Relaxed point defects in ZnTe (P63mc)

Each is one defect in a periodic cell, named by the atoms that it adds and removes. Nearby atoms may have rearranged, and its site needn't be the most stable one. Unless it was free, the lattice is the bulk crystal's, which may come from another functional.

One interstitial H atom (HTe24Zn24, charge +1), loosely relaxed in r2SCAN+rVV10:
49
Lattice="8.5763 0 -7.0635 -4.2882 7.4273 -7.0635 4.2882 7.4273 7.0635" pbc="T T T"
H 5.408 9.362 -11.014
Zn 4.272 4.963 -10.482
Zn 2.007 8.609 -10.488
Te 4.242 4.946 -7.868
Te 2.085 8.646 -7.881
Te 6.398 8.666 -7.836
Zn 8.488 2.494 -7.139
Zn 2.093 6.171 -6.979
Zn 6.383 6.167 -6.984
Zn 4.201 9.917 -7.02
Zn 8.559 9.905 -6.97
Zn 6.395 13.62 -7.004
Te 8.257 2.684 -4.456
Te 4.245 2.503 -4.363
Te -2.152 6.153 -4.389
Te 2.145 6.218 -4.358
Te 6.397 6.244 -4.353
Te 4.307 9.934 -4.386
Te 0.073 9.969 -4.384
Te 6.442 13.623 -4.372
Te 8.592 9.931 -4.35
Zn 0.024 4.945 -3.503
Zn 4.274 4.971 -3.455
Zn 2.201 8.688 -3.459
Zn 6.445 8.718 -3.467
Zn 10.736 8.681 -3.491
Zn 4.299 12.397 -3.477
Zn 2.126 1.253 -3.439
Zn 8.567 5.137 -3.404
Zn 0.008 12.436 -3.439
Zn -1.6 8.388 -3.263
Te -0.049 4.981 -0.864
Te 10.643 8.654 -0.855
Te 2.082 1.239 -0.801
Te 4.249 4.943 -0.825
Te 8.528 4.968 -0.807
Te 2.104 8.659 -0.833
Te 6.374 8.657 -0.836
Te -0.047 12.373 -0.817
Te 4.255 12.374 -0.841
Zn 4.23 2.47 0.038
Zn 2.106 6.178 0.045
Zn 4.239 9.899 0.047
Zn 2.111 13.602 0.023
Zn 6.369 6.194 0.086
Zn 8.505 9.887 0.059
Te 2.154 6.206 2.684
Te 6.438 6.215 2.714
Te 4.295 9.911 2.686

One interstitial H atom (HTe24Zn24, charge -1), loosely relaxed in r2SCAN+rVV10:
49
Lattice="8.5763 0 -7.0635 -4.2882 7.4273 -7.0635 4.2882 7.4273 7.0635" pbc="T T T"
H 4.422 7.526 -13.205
Zn 4.358 5.031 -10.526
Zn 2.251 8.684 -10.541
Te 4.263 4.989 -7.897
Te 2.179 8.622 -7.901
Te 6.478 8.654 -7.862
Zn 4.312 2.509 -7.06
Zn 6.501 6.137 -7.07
Zn 2.037 6.117 -7.016
Zn 4.306 9.852 -7.002
Zn 0.103 9.955 -7.026
Zn 8.615 1.708 -6.757
Zn -2.849 6.635 -6.73
Te 4.406 2.52 -4.425
Te 2.213 6.214 -4.371
Te 6.496 6.257 -4.41
Te 0.067 9.927 -4.391
Te 4.344 9.971 -4.364
Te 8.644 9.969 -4.386
Te 6.484 13.646 -4.408
Te 8.67 2.558 -4.287
Te -2.018 6.206 -4.282
Zn 2.238 1.291 -3.59
Zn 4.379 4.99 -3.508
Zn 8.635 5.057 -3.476
Zn 2.218 8.696 -3.48
Zn 6.497 8.726 -3.504
Zn 0.074 12.418 -3.534
Zn 0.129 4.951 -3.373
Zn -2.069 8.687 -3.424
Zn 4.385 12.439 -3.378
Te 2.306 1.326 -0.975
Te 8.492 4.904 -0.854
Te 4.282 4.993 -0.866
Te 2.166 8.642 -0.851
Te 10.657 8.61 -0.927
Te 6.446 8.7 -0.865
Te -0.081 12.341 -0.912
Te -0.017 4.755 -0.777
Te 4.123 12.453 -0.788
Zn 2.043 6.134 -0.011
Zn 10.631 6.134 -0.009
Zn 6.398 6.234 0.043
Zn 0.045 9.9 0.049
Zn 4.303 9.981 -0.024
Te 2.21 6.226 2.64
Te 4.367 9.946 2.633
Te 6.51 6.22 2.664
Zn 2.227 8.7 3.51

One interstitial H atom (HTe24Zn24, charge -3), loosely relaxed in r2SCAN+rVV10:
49
Lattice="8.5763 0 -7.0635 -4.2882 7.4273 -7.0635 4.2882 7.4273 7.0635" pbc="T T T"
Zn 6.363 8.706 -10.688
Zn 4.397 4.861 -10.545
Te 6.37 8.665 -7.989
Te 4.272 4.885 -7.909
Te 2.111 8.639 -7.937
Zn 8.468 2.436 -7.023
Zn 2.122 6.169 -7.018
Zn 6.38 6.208 -7.01
Zn 8.508 9.922 -7.033
Zn 4.241 9.836 -6.947
Zn 6.348 13.579 -6.929
Te -0.025 9.945 -4.457
Te 4.317 2.455 -4.415
Te 8.564 2.657 -4.406
Te 6.505 6.129 -4.416
Te -2.096 6.191 -4.411
Te 2.223 6.339 -4.4
Te 8.615 9.819 -4.403
Te 4.359 9.957 -4.324
Te 6.592 13.657 -4.316
Zn 4.346 4.964 -3.636
Zn 6.529 1.309 -3.536
Zn 0.142 5.036 -3.546
Zn 6.449 8.584 -3.523
Zn 2.153 8.833 -3.514
Zn 4.427 12.486 -3.487
Zn 9.77 7.591 -3.373
Zn 9.053 5.361 -3.083
H 10.445 4.296 -2.859
Te 4.284 4.926 -1.001
Te 2.094 1.251 -0.882
Te -0.049 4.954 -0.889
Te 10.69 8.564 -0.946
Te 2.099 8.735 -0.926
Te -0.071 12.396 -0.851
Te 6.383 8.607 -0.848
Te 4.279 12.368 -0.836
Te 8.429 4.891 -0.572
Zn 2.108 6.172 -0.08
Zn 4.24 2.49 -0.024
Zn 8.591 9.777 0.016
Zn 2.099 13.619 -0.008
Zn 4.283 9.892 0.138
Zn 6.292 6.186 0.259
Te 3.173 6.798 2.153
Te 4.317 10.048 2.727
Te 6.53 6.15 2.842
Zn 6.409 8.677 3.496
Zn 3.322 4.76 3.68

One interstitial H atom (HTe24Zn24, charge -2, atomic moments summing to 0.5 μB), loosely relaxed in r2SCAN+rVV10:
49
Lattice="8.5763 0 -7.0635 -4.2882 7.4273 -7.0635 4.2882 7.4273 7.0635" pbc="T T T"
Zn 6.366 8.683 -10.687
Zn 4.409 4.895 -10.51
Te 6.383 8.675 -7.997
Te 4.297 4.901 -7.881
Te 2.113 8.661 -7.928
Zn 8.508 2.45 -7.076
Zn 2.136 6.18 -7.025
Zn 6.424 6.223 -7.025
Zn 4.255 9.883 -7.008
Zn 8.517 9.903 -7.021
Zn 6.363 13.575 -6.906
Te 8.554 2.614 -4.45
Te -0.017 9.894 -4.462
Te 4.319 2.486 -4.395
Te -2.092 6.185 -4.417
Te 6.602 6.183 -4.403
Te 2.27 6.308 -4.403
Te 8.585 9.844 -4.376
Te 4.315 9.981 -4.377
Te 6.568 13.641 -4.301
Zn 0.153 5.025 -3.58
Zn 4.424 4.979 -3.591
Zn 6.503 1.297 -3.519
Zn 6.394 8.653 -3.519
Zn 2.163 8.798 -3.504
Zn 4.373 12.49 -3.5
Zn 9.772 7.706 -3.283
Zn 9.061 5.205 -3.238
H 10.45 4.239 -2.826
Te 4.31 4.953 -0.964
Te 2.1 1.246 -0.908
Te -0.045 4.952 -0.92
Te 6.365 8.649 -0.856
Te 10.659 8.568 -0.9
Te 2.107 8.719 -0.907
Te -0.057 12.389 -0.815
Te 4.289 12.368 -0.844
Te 8.45 4.957 -0.658
Zn 2.108 6.165 -0.122
Zn 4.231 2.5 -0.031
Zn 8.553 9.804 0.043
Zn 2.132 13.625 -0.004
Zn 4.271 9.908 0.149
Zn 6.338 6.228 0.229
Te 2.983 6.66 2.248
Te 4.255 10.016 2.737
Te 6.474 6.174 2.813
Zn 6.391 8.708 3.472
Zn 3.363 4.627 3.761

One interstitial H atom (HTe24Zn24, atomic moments summing to 0.6 μB), loosely relaxed in r2SCAN+rVV10:
49
Lattice="8.5763 0 -7.0635 -4.2882 7.4273 -7.0635 4.2882 7.4273 7.0635" pbc="T T T"
H 5.447 9.321 -10.991
Zn 4.33 4.989 -10.5
Te 4.267 4.943 -7.872
Te 2.101 8.648 -7.895
Te 6.433 8.641 -7.848
Zn 8.473 2.501 -7.11
Zn -2.179 6.171 -7.003
Zn 2.115 6.175 -6.989
Zn 6.407 6.17 -6.957
Zn -0.031 9.891 -6.985
Zn 4.258 9.885 -7.041
Zn 8.559 9.893 -6.975
Zn 6.391 13.609 -7.002
Te 8.056 2.774 -4.554
Te -2.09 6.148 -4.373
Te 2.168 6.215 -4.362
Te 0.121 9.932 -4.361
Te 4.327 9.961 -4.394
Te 6.464 13.637 -4.364
Te 4.172 2.491 -4.345
Te 6.391 6.291 -4.334
Te 8.585 9.94 -4.348
Zn 0.05 4.929 -3.501
Zn 4.3 4.966 -3.465
Zn 2.24 8.692 -3.463
Zn 6.431 8.741 -3.454
Zn 10.707 8.662 -3.489
Zn 0.021 12.386 -3.451
Zn 4.318 12.413 -3.475
Zn 2.087 1.241 -3.4
Zn 6.286 1.217 -3.449
Zn 8.54 5.089 -3.439
Zn -1.838 8.539 -3.377
Te -0.035 4.982 -0.874
Te 10.635 8.644 -0.862
Te 2.086 1.241 -0.765
Te 4.256 4.934 -0.825
Te 8.536 4.948 -0.825
Te 2.121 8.652 -0.831
Te 6.378 8.652 -0.824
Te -0.04 12.369 -0.818
Te 4.261 12.378 -0.835
Zn 2.113 6.171 0.054
Zn 6.385 6.178 0.086
Zn 4.245 9.899 0.061
Zn 8.508 9.887 0.076
Te 2.152 6.182 2.695
Te 6.439 6.214 2.722
Te 4.273 9.889 2.698

One interstitial Na atom (NaTe48Zn48, charge +1), relaxed in r2SCAN+rVV10:
97
Lattice="0 0 14.1271 12.8645 7.4273 0 0 14.8546 0" pbc="T T T"
Zn 2.138 6.177 0.032
Zn 6.424 6.187 0.033
Zn 10.71 6.183 0.018
Zn 4.274 9.899 0.03
Zn 12.855 9.891 0.024
Zn 2.131 13.612 0.024
Zn 6.42 13.616 0.032
Zn 10.712 13.604 0.03
Zn 8.572 17.322 0.033
Te 4.366 2.52 2.635
Te 0.001 9.814 2.634
Te 8.499 9.95 2.634
Te 0.007 2.472 2.685
Te 2.148 6.18 2.671
Te 6.445 6.196 2.672
Te 10.729 6.194 2.68
Te 4.278 9.912 2.67
Te 2.144 13.619 2.686
Te 6.425 13.626 2.67
Te 10.724 13.603 2.669
Te 8.59 17.339 2.672
Zn 10.585 8.748 3.517
Zn 0.003 12.221 3.522
Zn 2.287 16.169 3.53
Zn 0.006 4.966 3.582
Zn 4.3 4.982 3.576
Zn 8.572 4.951 3.583
Zn 2.164 8.644 3.576
Zn 6.401 8.663 3.575
Zn 4.304 12.376 3.583
Zn 8.567 12.409 3.576
Zn 6.464 16.089 3.575
Zn 10.702 16.067 3.575
Na 12.862 7.43 4.69
Te 2.204 1.273 6.235
Te 8.566 4.946 6.211
Te 4.289 4.963 6.207
Te 2.142 8.65 6.206
Te 6.409 8.663 6.205
Te 10.653 8.699 6.227
Te 4.285 12.373 6.21
Te 8.561 12.387 6.206
Te 12.857 12.38 6.209
Te 6.441 16.09 6.206
Te 10.708 16.075 6.206
Te 12.859 19.734 6.229
Zn 4.372 2.525 7.146
Zn 2.139 6.178 7.111
Zn 6.428 6.193 7.112
Zn 10.693 6.177 7.12
Zn 4.271 9.9 7.111
Zn 8.484 9.946 7.144
Zn 12.857 9.923 7.12
Zn 2.158 13.601 7.12
Zn 6.419 13.62 7.111
Zn 10.709 13.604 7.112
Zn 12.855 17.231 7.144
Zn 8.577 17.325 7.112
Te 0.006 2.481 9.744
Te 2.152 6.19 9.737
Te 6.442 6.197 9.737
Te 10.728 6.197 9.743
Te 4.29 9.914 9.737
Te 2.15 13.623 9.744
Te 6.435 13.625 9.737
Te 10.729 13.617 9.737
Te 8.586 17.338 9.738
Te 4.302 2.485 9.759
Te 0.005 9.903 9.757
Te 8.576 9.911 9.756
Zn 2.152 1.246 10.632
Zn 0.01 4.96 10.636
Zn 4.298 4.969 10.63
Zn 8.581 4.958 10.633
Zn 2.158 8.663 10.627
Zn 6.426 8.671 10.627
Zn 10.727 8.674 10.632
Zn 0.008 12.387 10.631
Zn 4.297 12.387 10.636
Zn 8.579 12.397 10.627
Zn 6.45 16.097 10.63
Zn 10.72 16.09 10.628
Te 2.136 1.232 13.271
Te 8.568 4.946 13.271
Te 4.285 4.955 13.263
Te 2.144 8.651 13.26
Te 6.413 8.659 13.261
Te 10.711 8.66 13.27
Te 4.276 12.378 13.274
Te 8.564 12.385 13.26
Te 12.858 12.367 13.274
Te 6.435 16.087 13.263
Te 10.707 16.078 13.262
Te 12.856 19.801 13.269
Zn 8.555 9.906 14.115
Zn 4.291 17.33 14.119
Zn 12.857 17.31 14.115

One interstitial Cl atom (ClTe24Zn24, charge -1), relaxed in r2SCAN+rVV10:
49
Lattice="8.5763 0 -7.0635 -4.2882 7.4273 -7.0635 4.2882 7.4273 7.0635" pbc="T T T"
Zn 4.318 5.098 -10.524
Zn 2.284 8.592 -10.545
Zn 6.335 8.636 -10.528
Cl 4.29 7.439 -9.515
Te 4.277 4.773 -7.846
Te 1.964 8.725 -7.848
Te 6.569 8.767 -7.834
Zn 8.523 2.52 -7.131
Zn 2.168 6.197 -7.071
Zn 6.372 6.22 -7.092
Zn 4.248 9.835 -7.085
Te 8.586 2.608 -4.535
Te -2.022 6.164 -4.512
Te 6.359 13.555 -4.529
Te 4.358 2.435 -4.36
Te 2.208 6.206 -4.425
Te 6.443 6.22 -4.437
Te 4.284 9.876 -4.427
Te -0.044 9.91 -4.344
Te 8.621 9.969 -4.336
Zn 0.082 4.958 -3.578
Zn 8.595 5.019 -3.566
Zn 4.282 12.34 -3.561
Zn 2.204 1.237 -3.517
Zn 4.331 4.929 -3.539
Zn 2.13 8.683 -3.521
Zn 6.465 8.684 -3.534
Zn 0.013 12.386 -3.526
Te 2.092 1.241 -0.894
Te 4.229 4.942 -0.888
Te 8.523 4.902 -0.936
Te -0.038 4.992 -0.943
Te 6.423 8.603 -0.887
Te 10.706 8.616 -0.892
Te 2.158 8.678 -0.878
Te 0.02 12.395 -0.894
Te 4.318 12.36 -0.928
Zn 10.672 6.121 -0.062
Zn 6.391 6.129 0.005
Zn 2.101 6.197 0.002
Zn 4.31 9.89 -0.013
Zn 2.181 13.607 -0.046
Zn 4.166 2.506 0.114
Zn 8.562 9.776 0.095
Zn 0.092 9.967 0.122
Te 2.174 6.237 2.639
Te 6.436 6.184 2.639
Te 4.347 9.899 2.634
Zn 2.18 8.7 3.546

One interstitial Cl atom (ClTe24Zn24, charge +1), relaxed in r2SCAN+rVV10:
49
Lattice="8.5763 0 -7.0635 -4.2882 7.4273 -7.0635 4.2882 7.4273 7.0635" pbc="T T T"
Cl 4.907 6.445 -11.567
Zn 2.136 8.676 -10.555
Te 4.243 4.944 -7.895
Te 2.09 8.662 -7.926
Te 6.42 8.678 -7.926
Zn 2.101 6.198 -7.051
Zn 6.407 6.196 -7.07
Zn 4.238 9.884 -7.06
Zn 4.244 2.464 -7.01
Zn 8.541 9.942 -7.021
Zn 6.355 13.597 -7.022
Zn 8.531 2.415 -6.927
Te -1.176 6.537 -4.555
Te 4.3 2.538 -4.384
Te 6.374 6.209 -4.425
Te 2.067 6.284 -4.399
Te 4.323 9.867 -4.425
Te 8.574 9.912 -4.385
Te 0.147 10.165 -4.4
Te 6.088 13.639 -4.403
Te 8.622 2.47 -4.319
Zn 2.217 1.276 -3.466
Zn 4.273 4.973 -3.46
Zn 8.505 4.963 -3.498
Zn 6.455 8.65 -3.48
Zn 2.167 8.767 -3.462
Zn 4.053 12.293 -3.535
Zn 10.713 8.704 -3.424
Zn -1.92 8.937 -3.45
Zn 0.149 4.7 -3.273
Zn 7.99 12.194 -3.349
Te 8.517 4.933 -0.87
Te 4.236 4.998 -0.85
Te 6.415 8.645 -0.852
Te 4.333 12.286 -0.937
Te 2.132 1.291 -0.84
Te 2.099 8.676 -0.839
Te 10.683 8.662 -0.805
Te 0.008 12.447 -0.767
Te -0.003 4.907 -0.729
Zn 2.286 13.644 -0.162
Zn 4.277 2.525 0.036
Zn 6.397 6.184 0.05
Zn 4.269 9.855 0.036
Zn 2.121 6.221 0.102
Te 2.067 6.248 2.731
Te 6.344 6.268 2.679
Te 4.313 9.829 2.677
Zn 4.233 5.128 3.671

One interstitial Cl atom (ClTe24Zn24, atomic moments summing to 0.7 μB), relaxed in r2SCAN+rVV10:
49
Lattice="8.5763 0 -7.0635 -4.2882 7.4273 -7.0635 4.2882 7.4273 7.0635" pbc="T T T"
Cl 4.771 6.478 -11.54
Zn 2.147 8.626 -10.526
Te 6.407 8.663 -7.953
Te 4.224 4.929 -7.904
Te 2.082 8.63 -7.888
Zn -2.072 6.218 -7.118
Zn 6.396 6.182 -7.083
Zn 4.24 9.865 -7.052
Zn 8.535 2.452 -6.967
Zn 2.088 6.16 -6.976
Zn 8.525 9.922 -7.025
Zn 6.34 13.586 -6.981
Te -1.066 6.685 -4.692
Te 4.334 2.525 -4.374
Te 6.496 6.218 -4.434
Te 4.306 9.871 -4.413
Te 8.566 9.917 -4.386
Te 0.161 10.165 -4.364
Te 5.981 13.613 -4.374
Te 8.605 2.472 -4.344
Te 2.322 6.191 -4.347
Zn 2.185 1.348 -3.48
Zn 8.578 4.944 -3.498
Zn 4.44 4.966 -3.461
Zn 2.171 8.68 -3.479
Zn 6.452 8.658 -3.482
Zn -1.96 8.874 -3.503
Zn 3.977 12.285 -3.494
Zn 0.201 4.863 -3.404
Zn 10.714 8.718 -3.421
Zn 7.985 12.229 -3.376
Te 2.121 1.295 -0.864
Te 8.512 4.92 -0.867
Te 4.284 12.29 -0.904
Te -0.028 4.924 -0.819
Te 4.262 4.975 -0.846
Te 2.085 8.649 -0.84
Te 6.392 8.641 -0.846
Te 10.678 8.651 -0.797
Te -0.021 12.435 -0.758
Zn 4.265 2.512 0.071
Zn 2.109 6.176 0.062
Zn 6.397 6.177 0.072
Zn 4.237 9.852 0.055
Zn 8.522 9.89 0.06
Te 2.095 6.259 2.703
Te 6.307 6.313 2.697
Te 4.282 9.905 2.685
Zn 4.231 5.129 3.681

One interstitial Ag atom (AgTe24Zn24, charge +1), relaxed in r2SCAN+rVV10:
49
Lattice="8.5763 0 -7.0635 -4.2882 7.4273 -7.0635 4.2882 7.4273 7.0635" pbc="T T T"
Ag 4.304 7.438 -9.623
Te 4.272 4.909 -7.932
Te 2.099 8.668 -7.924
Te 6.438 8.656 -7.922
Zn 8.554 2.464 -7.085
Zn 6.431 6.148 -7.023
Zn 2.12 6.172 -7.017
Zn 4.266 9.899 -7.025
Te 4.268 2.511 -4.425
Te 8.599 2.523 -4.441
Te -2.086 6.18 -4.445
Te 2.172 6.206 -4.399
Te 6.454 6.204 -4.401
Te 0.065 9.924 -4.427
Te 4.312 9.929 -4.402
Te 8.601 9.873 -4.42
Te 6.441 13.626 -4.444
Zn 6.383 1.301 -3.56
Zn -2.049 8.709 -3.568
Zn 8.611 12.312 -3.562
Zn 2.144 1.243 -3.522
Zn 0.057 4.939 -3.506
Zn 4.319 4.977 -3.506
Zn 8.599 4.993 -3.489
Zn 2.195 8.672 -3.497
Zn 6.442 8.676 -3.519
Zn 4.312 12.395 -3.501
Te 2.116 1.222 -0.893
Te -0.015 4.942 -0.88
Te 8.551 4.938 -0.869
Te 4.269 4.958 -0.875
Te 2.129 8.646 -0.876
Te 6.395 8.641 -0.888
Te 10.704 8.653 -0.891
Te -0.026 12.368 -0.903
Te 4.281 12.372 -0.873
Zn 4.205 2.497 0.01
Zn 2.118 6.175 0.026
Zn 6.412 6.179 0.038
Zn 10.701 6.176 -0.028
Zn 8.541 9.814 0.008
Zn 0.035 9.924 0.019
Zn 4.265 9.891 0.003
Zn 2.119 13.596 -0.032
Te 4.311 9.916 2.634
Te 2.165 6.2 2.657
Te 6.464 6.202 2.66
Zn 4.316 4.972 3.524
Zn 2.197 8.67 3.539

One interstitial Ag atom (AgTe24Zn24, charge -1), relaxed in r2SCAN+rVV10:
49
Lattice="8.5763 0 -7.0635 -4.2882 7.4273 -7.0635 4.2882 7.4273 7.0635" pbc="T T T"
Ag 4.275 7.434 -12.674
Zn 4.311 5.03 -10.552
Zn 6.435 8.64 -10.576
Zn 2.239 8.658 -10.581
Te 4.233 4.976 -7.913
Te 6.381 8.613 -7.919
Te 2.168 8.654 -7.929
Zn 8.522 9.843 -7.054
Zn 0.028 9.888 -7.098
Zn 8.567 2.266 -6.977
Zn 6.43 6.133 -7.033
Zn 2.057 6.172 -7.011
Zn 4.273 9.932 -7.013
Zn 6.594 13.704 -6.961
Te 4.396 2.501 -4.453
Te 0.012 9.849 -4.461
Te 2.195 6.174 -4.367
Te 6.473 6.269 -4.39
Te 4.265 9.927 -4.368
Te 8.569 9.976 -4.431
Te 8.627 2.654 -4.294
Te -1.977 6.107 -4.277
Te 6.302 13.548 -4.272
Zn 2.254 1.242 -3.593
Zn 4.37 4.966 -3.519
Zn 2.151 8.652 -3.49
Zn 6.446 8.737 -3.499
Zn 0.143 4.87 -3.365
Zn 8.594 5.112 -3.369
Zn 4.163 12.344 -3.332
Te 2.206 1.265 -0.985
Te 10.648 8.691 -0.981
Te -0.058 12.252 -0.995
Te 4.3 4.951 -0.872
Te 2.113 8.62 -0.855
Te 6.401 8.673 -0.86
Te -0.005 4.833 -0.762
Te 8.643 5.012 -0.763
Te 4.134 12.397 -0.728
Zn 2.11 6.134 0.027
Zn 6.442 6.179 0.035
Zn 4.247 9.897 0.028
Zn 8.56 9.92 -0.018
Zn 1.885 13.702 0.089
Te 2.157 6.241 2.654
Te 6.411 6.168 2.658
Te 4.369 9.895 2.655
Zn 4.264 4.899 3.466
Zn 2.16 8.737 3.471

One interstitial Ag atom (AgTe24Zn24, charge -3), loosely relaxed in r2SCAN+rVV10:
49
Lattice="8.5763 0 -7.0635 -4.2882 7.4273 -7.0635 4.2882 7.4273 7.0635" pbc="T T T"
Zn 5.009 8.498 -10.514
Ag 3.237 7.136 -9.409
Te 4.336 4.894 -7.977
Te 6.381 8.715 -8.029
Te 1.933 8.755 -7.496
Zn 6.452 6.269 -7.109
Zn 8.535 9.877 -7.088
Zn 2.138 6.171 -7.002
Zn 4.285 9.875 -6.945
Te 9.67 3.099 -4.998
Te 6.345 13.441 -4.588
Te 6.475 6.182 -4.463
Te -2.123 6.302 -4.474
Te 4.503 2.385 -4.4
Te 2.255 6.186 -4.384
Te 8.729 9.868 -4.44
Te 4.458 9.835 -4.325
Te 0.113 9.829 -4.18
Zn 8.614 12.379 -3.705
Zn 2.311 1.248 -3.632
Zn 4.361 4.86 -3.554
Zn 0.022 5.101 -3.6
Zn 4.295 12.302 -3.555
Zn 6.631 8.617 -3.503
Zn 2.297 8.686 -3.514
Zn 7.863 4.184 -3.44
Zn 6.905 2.111 -2.957
Te 2.141 1.188 -1.026
Te 8.621 4.884 -0.959
Te 0.017 5.047 -0.993
Te 4.288 4.903 -0.88
Te 2.169 8.649 -0.865
Te 6.457 8.596 -0.869
Te 10.722 8.68 -0.927
Te 0.059 12.366 -0.93
Te 4.31 12.354 -0.906
Zn -0.021 2.509 -0.137
Zn 10.745 6.146 -0.129
Zn 6.493 6.068 -0.008
Zn 4.3 9.883 -0.012
Zn 2.161 13.604 -0.005
Zn 2.201 6.188 0.105
Zn 8.57 9.835 0.073
Zn 3.951 2.562 0.344
Te 6.489 6.172 2.614
Te 4.471 10.031 2.609
Te 2.256 6.337 2.701
Zn 4.335 4.936 3.459
Zn 2.388 8.752 3.484

One interstitial Ag atom (AgTe24Zn24, charge -2, atomic moments summing to 0.6 μB), loosely relaxed in r2SCAN+rVV10:
49
Lattice="8.5763 0 -7.0635 -4.2882 7.4273 -7.0635 4.2882 7.4273 7.0635" pbc="T T T"
Zn 5.138 8.501 -10.463
Ag 3.266 7.127 -9.417
Te 4.316 4.885 -7.981
Te 6.356 8.677 -7.98
Te 1.94 8.764 -7.546
Zn 6.434 6.21 -7.075
Zn 8.541 9.88 -7.114
Zn 2.139 6.175 -6.99
Zn 4.259 9.854 -6.898
Te 9.663 3.053 -5.019
Te 6.375 13.501 -4.619
Te -2.15 6.298 -4.471
Te 8.714 9.854 -4.463
Te 4.535 2.43 -4.391
Te 2.235 6.209 -4.376
Te 6.463 6.165 -4.427
Te 4.458 9.862 -4.298
Te 0.106 9.837 -4.183
Zn 8.602 12.345 -3.723
Zn 2.328 1.258 -3.625
Zn 0.004 5.106 -3.59
Zn 4.332 12.349 -3.557
Zn 4.323 4.895 -3.517
Zn 6.623 8.618 -3.487
Zn 2.293 8.709 -3.497
Zn 8.017 4.273 -3.447
Zn 6.964 2.062 -3.091
Te 2.152 1.197 -1.021
Te -0.002 5.025 -0.983
Te 10.694 8.665 -0.953
Te 4.265 4.909 -0.852
Te 8.585 4.852 -0.925
Te 2.164 8.643 -0.855
Te 6.449 8.602 -0.855
Te 0.054 12.359 -0.949
Te 4.316 12.368 -0.905
Zn -0.043 2.476 -0.172
Zn 10.749 6.14 -0.174
Zn 6.465 6.083 0.004
Zn 4.293 9.893 -0.007
Zn 2.154 13.612 -0.015
Zn 2.161 6.181 0.115
Zn 8.569 9.828 0.071
Zn 3.982 2.552 0.338
Te 6.5 6.188 2.619
Te 4.471 10.029 2.615
Te 2.205 6.309 2.712
Zn 4.325 4.948 3.435
Zn 2.374 8.737 3.462

One interstitial Ag atom (AgTe24Zn24, atomic moments summing to 0.6 μB), relaxed in r2SCAN+rVV10:
49
Lattice="8.5763 0 -7.0635 -4.2882 7.4273 -7.0635 4.2882 7.4273 7.0635" pbc="T T T"
Zn 4.334 5 -10.595
Ag 4.294 7.437 -9.473
Te 4.275 4.853 -7.905
Te 2.055 8.685 -7.922
Te 6.481 8.697 -7.898
Zn 8.536 2.473 -7.1
Zn 6.408 6.175 -7.063
Zn 6.407 13.564 -7.11
Zn 2.14 6.177 -7.049
Zn 4.258 9.876 -7.045
Te 8.599 2.543 -4.467
Te -2.051 6.177 -4.478
Te 6.412 13.604 -4.473
Te 4.295 2.487 -4.389
Te 2.193 6.217 -4.417
Te 6.446 6.216 -4.426
Te 0.012 9.916 -4.393
Te 4.302 9.895 -4.412
Te 8.616 9.934 -4.375
Zn 6.452 1.253 -3.553
Zn 2.165 1.237 -3.506
Zn 0.077 4.952 -3.547
Zn 4.322 4.97 -3.511
Zn 8.591 5.007 -3.528
Zn -2.128 8.662 -3.531
Zn 2.162 8.688 -3.498
Zn 6.463 8.682 -3.526
Zn 4.293 12.36 -3.544
Te 2.112 1.232 -0.885
Te 8.536 4.917 -0.903
Te -0.026 4.953 -0.914
Te 4.247 4.958 -0.879
Te 6.399 8.63 -0.887
Te 10.7 8.621 -0.887
Te 2.136 8.658 -0.874
Te 0.01 12.378 -0.904
Te 4.298 12.361 -0.911
Zn 4.2 2.51 0.05
Zn 2.104 6.18 0.014
Zn 6.401 6.159 0.015
Zn 4.273 9.892 0.003
Zn 2.158 13.604 -0.036
Zn 8.552 9.79 0.05
Zn 0.055 9.945 0.07
Te 2.168 6.217 2.646
Te 6.451 6.196 2.645
Te 4.321 9.907 2.641
Zn 4.313 4.967 3.528
Zn 2.18 8.685 3.551

One interstitial S atom (STe24Zn24, charge -2), relaxed in r2SCAN+rVV10:
49
Lattice="8.5763 0 -7.0635 -4.2882 7.4273 -7.0635 4.2882 7.4273 7.0635" pbc="T T T"
S 4.28 7.425 -13.028
Zn 4.298 5.078 -10.561
Zn 2.261 8.633 -10.584
Zn 6.379 8.632 -10.564
Te 4.218 5.001 -7.9
Te 6.375 8.572 -7.898
Te 2.212 8.667 -7.914
Zn 8.513 9.801 -7.087
Zn 0.083 9.912 -7.108
Zn 6.45 6.096 -7
Zn 2.036 6.182 -7.003
Zn 4.306 9.961 -7.008
Zn 8.58 2.116 -6.931
Zn -2.474 6.34 -6.934
Zn 6.72 13.797 -6.917
Te 4.396 2.496 -4.467
Te -0.011 9.822 -4.47
Te 8.545 9.997 -4.461
Te 2.192 6.148 -4.353
Te 6.499 6.238 -4.35
Te 4.265 9.912 -4.346
Te 8.614 2.693 -4.226
Te -1.956 6.104 -4.224
Te 6.256 13.531 -4.21
Zn 2.245 1.249 -3.626
Zn 4.378 4.952 -3.511
Zn 2.14 8.635 -3.501
Zn 6.457 8.717 -3.497
Zn 0.112 4.878 -3.316
Zn 8.648 5.096 -3.306
Zn 4.175 12.343 -3.306
Te 2.313 1.308 -1.053
Te 10.544 8.764 -1.046
Te -0.04 12.175 -1.045
Te 4.345 4.978 -0.867
Te 2.106 8.581 -0.863
Te 6.344 8.695 -0.855
Te 0 4.768 -0.718
Te 8.708 5.055 -0.709
Te 4.099 12.428 -0.71
Zn 2.111 6.095 0.024
Zn 6.488 6.201 0.042
Zn 4.195 9.932 0.031
Zn 8.495 9.957 -0.036
Te 2.168 6.254 2.643
Te 6.404 6.163 2.662
Te 4.342 9.903 2.652
Zn 4.259 4.874 3.439
Zn 2.124 8.758 3.446
